Relaxed surfaces of Ca3O3SnTe (Pmn21)

Miller indices refer to the conventional cell with roughly a = 4.7 Å, b = 13.4 Å, c = 4.7 Å. A slab's termination, or an adsorbate's site, needn't be the most stable one. Unless it was free, the lattice is the bulk crystal's, which may come from another functional.

A (010) slab (6 Ca, 6 O, 2 Sn and 2 Te atoms), relaxed in r2SCAN:
16
Lattice="4.6751 0 0 0 4.7227 0 0 0 26.4654" pbc="T T F"
Te 2.338 3.319 7.757
Sn 0 0.35 8.144
O 0 0.122 10.494
Ca 0 2.479 10.722
Ca 2.338 0.084 10.775
O 2.338 2.427 11.055
Ca 0 0.094 13.216
O 2.338 0.091 13.238
O 0 2.452 13.228
Ca 2.338 2.456 13.25
O 0 0.066 15.41
Ca 2.338 0.118 15.743
Ca 0 2.445 15.69
O 2.338 2.483 15.971
Sn 2.338 2.712 18.322
Te 0 0.957 18.708
